Relaxed structures: P42/mnm CrO2(110) on Pm-3m Sc3InN(110)

3 cells of CrO2(110) on 2 of Sc3InN(110), with [1-10] along [1-10]; the film is strained by +1.9% and +1.1% in the plane and −1.6% along its normal. The learned potential PET-MAD placed the film on the substrate, for up to three pairs of terminations. DFT then relaxed up to 6 Å on each side of the interface, with the rest of the substrate held and the rest of the film rigid, and the same atoms of each slab alone.

The interface (24 Cr, 8 In, 8 N, 48 O and 24 Sc atoms), relaxed in r2SCAN+rVV10:
112
Lattice="0 6.2975 0 -8.9061 0 0 0 0 38.4" pbc="T T F"
Sc -6.685 1.7 6.904
Sc -2.232 1.7 6.904
Sc -4.456 6.151 8.067
Sc -0.003 6.151 8.067
N -6.685 0.075 8.185
N -2.232 0.075 8.185
In -4.457 3.009 8.258
In -0.004 3.009 8.258
Sc -6.681 4.596 9.566
Sc -2.228 4.596 9.566
Sc -6.679 1.475 9.848
Sc -2.227 1.475 9.848
N -6.683 3.134 11.312
Sc -4.455 3.146 11.314
N -2.23 3.134 11.312
Sc -0.003 3.146 11.314
In -4.455 6.247 11.297
In -0.002 6.247 11.297
Sc -6.679 1.574 12.868
Sc -2.227 1.574 12.868
Sc -6.679 4.723 12.868
Sc -2.227 4.723 12.868
In -4.454 3.116 14.39
In -0.001 3.128 14.397
N -6.663 6.279 14.391
N -2.243 6.279 14.391
Sc 0 0.017 14.455
Sc -4.453 6.275 14.45
Sc -6.644 4.638 16.052
Sc -2.264 4.638 16.053
Sc -6.565 1.518 16.224
Sc -2.342 1.517 16.223
In 0 6.24 17.306
N -6.809 3.159 17.449
N -2.104 3.158 17.452
In -4.453 6.152 17.591
Sc -0.001 2.85 17.858
Sc -4.444 2.996 18.621
Sc -7.066 4.816 19.172
Sc -1.833 4.819 19.175
O -8.904 3.719 19.663
O -5.811 3.536 20.028
O -3.087 3.538 20.03
O -7.363 5.46 21.075
O -1.537 5.46 21.078
O -7.419 1.613 21.266
O -1.48 1.613 21.267
O -4.45 1.673 21.316
O -4.449 5.544 21.313
Cr -8.902 0.426 21.502
Cr -7.388 3.467 21.522
Cr -1.51 3.467 21.524
Cr -4.449 3.622 21.512
Cr -5.894 0.459 21.58
Cr -3.006 0.46 21.581
O -8.902 3.569 22.607
O -5.953 3.573 22.661
O -2.947 3.573 22.662
O -8.901 0.335 23.315
O -5.947 0.368 23.347
O -2.95 0.368 23.348
O -7.427 2.282 24.546
O -4.449 2.282 24.549
O -1.471 2.282 24.546
Cr -7.428 0.361 24.584
Cr -4.448 0.372 24.605
Cr -1.468 0.362 24.584
Cr -8.904 3.522 24.585
Cr -5.941 3.521 24.586
Cr -2.962 3.521 24.587
O -7.42 4.755 24.572
O -4.449 4.758 24.568
O -1.478 4.755 24.572
O -8.902 0.371 25.791
O -5.933 0.371 25.791
O -2.965 0.371 25.791
O -8.902 3.52 26.437
O -5.933 3.52 26.437
O -2.965 3.52 26.437
Cr -8.902 0.371 27.647
Cr -5.933 0.371 27.647
Cr -2.965 0.371 27.647
O -7.418 1.614 27.647
O -4.449 1.614 27.647
O -1.48 1.614 27.647
Cr -7.418 3.52 27.647
Cr -4.449 3.52 27.647
Cr -1.48 3.52 27.647
O -7.418 5.426 27.647
O -4.449 5.426 27.647
O -1.48 5.426 27.647
O -8.902 3.52 28.857
O -5.933 3.52 28.857
O -2.965 3.52 28.857
O -8.902 0.371 29.502
O -5.933 0.371 29.502
O -2.965 0.371 29.502
Cr -7.418 0.371 30.712
Cr -4.449 0.371 30.712
Cr -1.48 0.371 30.712
O -7.418 2.277 30.712
O -4.449 2.277 30.712
O -1.48 2.277 30.712
Cr -8.902 3.52 30.712
Cr -5.933 3.52 30.712
Cr -2.965 3.52 30.712
O -7.418 4.763 30.712
O -4.449 4.763 30.712
O -1.48 4.763 30.712
O -8.902 0.371 31.922
O -5.933 0.371 31.922
O -2.965 0.371 31.922

The strained slab of P42/mnm CrO2(110) alone (24 Cr and 48 O atoms), relaxed in r2SCAN+rVV10:
72
Lattice="0 6.2975 0 -8.9061 0 0 0 0 25.6" pbc="T T F"
O -5.945 3.314 7.009
O -2.977 3.315 7.009
O -0.008 3.314 7.009
Cr -7.44 3.314 8.017
Cr -4.471 3.314 8.017
Cr -1.502 3.314 8.017
O -7.426 1.361 8.058
O -4.458 1.361 8.058
O -1.489 1.361 8.058
O -7.426 5.267 8.058
O -4.458 5.267 8.058
O -1.489 5.267 8.058
Cr -5.939 0.165 8.296
Cr -2.97 0.165 8.296
Cr -0.002 0.165 8.296
O -5.941 3.314 9.362
O -2.972 3.314 9.362
O -0.003 3.314 9.362
O -5.942 0.166 10.051
O -2.973 0.166 10.051
O -0.004 0.166 10.051
O -7.425 2.074 11.239
O -4.456 2.074 11.239
O -1.487 2.074 11.239
Cr -8.903 3.314 11.208
Cr -5.934 3.314 11.208
Cr -2.966 3.314 11.208
O -7.425 4.554 11.24
O -4.456 4.554 11.24
O -1.487 4.554 11.24
Cr -7.427 0.165 11.299
Cr -4.458 0.165 11.299
Cr -1.49 0.165 11.299
O -5.941 0.165 12.477
O -2.972 0.165 12.477
O -0.004 0.165 12.477
O -5.941 3.314 13.123
O -2.972 3.314 13.123
O -0.004 3.314 13.123
Cr -5.941 0.165 14.333
Cr -2.972 0.165 14.333
Cr -0.004 0.165 14.333
O -7.426 1.408 14.333
O -4.457 1.408 14.333
O -1.488 1.408 14.333
Cr -7.426 3.314 14.333
Cr -4.457 3.314 14.333
Cr -1.488 3.314 14.333
O -7.426 5.22 14.333
O -4.457 5.22 14.333
O -1.488 5.22 14.333
O -5.941 3.314 15.543
O -2.972 3.314 15.543
O -0.004 3.314 15.543
O -5.941 0.165 16.188
O -2.972 0.165 16.188
O -0.004 0.165 16.188
Cr -7.426 0.165 17.398
Cr -4.457 0.165 17.398
Cr -1.488 0.165 17.398
O -7.426 2.071 17.398
O -4.457 2.071 17.398
O -1.488 2.071 17.398
Cr -5.941 3.314 17.398
Cr -2.972 3.314 17.398
Cr -0.004 3.314 17.398
O -7.426 4.557 17.398
O -4.457 4.557 17.398
O -1.488 4.557 17.398
O -5.941 0.165 18.608
O -2.972 0.165 18.608
O -0.004 0.165 18.608
